Relaxed point defects in NiFe3Co6Ga2 (P-3m1)

Each is one defect in a periodic cell, named by the atoms that it adds and removes. Nearby atoms may have rearranged, and its site needn't be the most stable one. Unless it was free, the lattice is the bulk crystal's, which may come from another functional.

One Co vacancy (Co41Fe21Ga14Ni7, net moment 125.7 μB), relaxed in r2SCAN:
83
Lattice="-2.0003 -10.3937 0 -8.0011 6.9291 0 4.0005 0 -9.8241" pbc="T T T"
Ni 2.001 -3.474 -9.815
Co -2.002 -5.768 -9.051
Co -1.998 1.157 -9.05
Co 1.999 -5.784 -9.025
Co -4.004 -2.304 -9.023
Co 0.001 -2.31 -9.048
Co 2.004 1.153 -9.025
Co -4.001 4.616 -9.048
Fe -3.998 -4.619 -8.183
Fe -0.007 -4.611 -8.181
Fe -1.988 -1.152 -8.192
Fe 1.997 -1.167 -8.18
Fe -4.002 2.311 -8.184
Fe -0.002 2.309 -8.184
Fe -6.002 -1.156 -8.137
Co -0.026 -6.914 -7.427
Co -6.003 -3.494 -7.425
Co 1.998 -3.493 -7.397
Co -2.022 -3.448 -7.402
Co -3.974 0.013 -7.431
Co 0.025 0.011 -7.402
Co -2 3.465 -7.409
Ga -2.007 -5.765 -6.551
Ga 0 -2.31 -6.55
Ga -1.989 1.156 -6.552
Ga -4.005 4.609 -6.55
Ga 0.096 -9.182 -6.509
Ga -4.099 -2.254 -6.51
Ga -5.999 1.039 -6.511
Co -1.981 -8.087 -5.732
Co -4.007 -4.601 -5.734
Co 0.019 -4.634 -5.734
Co -2.021 -1.164 -5.738
Co 2.003 -1.132 -5.733
Co -4.013 2.294 -5.735
Fe 0.034 -6.949 -4.924
Fe -1.993 -3.472 -4.917
Fe -6.002 -3.424 -4.924
Fe -4.032 -0.021 -4.926
Fe -0.009 -0.003 -4.917
Fe -5.998 3.473 -4.917
Fe -2 3.464 -4.917
Co -1.986 -5.787 -4.098
Co -8.028 -2.322 -4.072
Co -3.976 -2.326 -4.076
Co 0 -2.311 -4.094
Co -2.016 1.147 -4.099
Co -5.998 1.184 -4.077
Co -3.999 4.639 -4.1
Ga -5.999 -1.154 -3.407
Ga -2.011 -8.089 -3.263
Ga -3.992 -4.625 -3.271
Ga 0.001 -4.618 -3.27
Ga -1.998 -1.159 -3.27
Ga -3.999 2.321 -3.273
Ga -6.004 5.774 -3.269
Co -4 -6.929 -2.418
Co -1.995 -3.472 -2.408
Co -6.001 -3.445 -2.429
Co -7.987 -0.011 -2.434
Co -4.014 -0.006 -2.43
Co -0.007 -0.002 -2.412
Co -5.999 3.471 -2.413
Fe -5.999 -5.761 -1.644
Fe -1.992 -5.785 -1.633
Fe -8.001 -2.307 -1.629
Fe -4.001 -2.309 -1.638
Fe 0 -2.311 -1.637
Fe -5.999 1.154 -1.641
Fe -2.009 1.151 -1.633
Co -8.001 -4.617 -0.773
Co -4 -4.62 -0.773
Co -5.998 -1.151 -0.801
Co -2 -1.159 -0.771
Co -8 2.307 -0.773
Co -4.001 2.315 -0.775
Co -2.004 -8.088 -0.744
Ni -4.003 -6.93 -0.008
Ni -6.005 -3.454 -0.003
Ni -7.997 -0.002 -0.017
Ni -3.997 0.002 -0.003
Ni 0 -0.003 -0.004
Ni -6.001 3.466 0
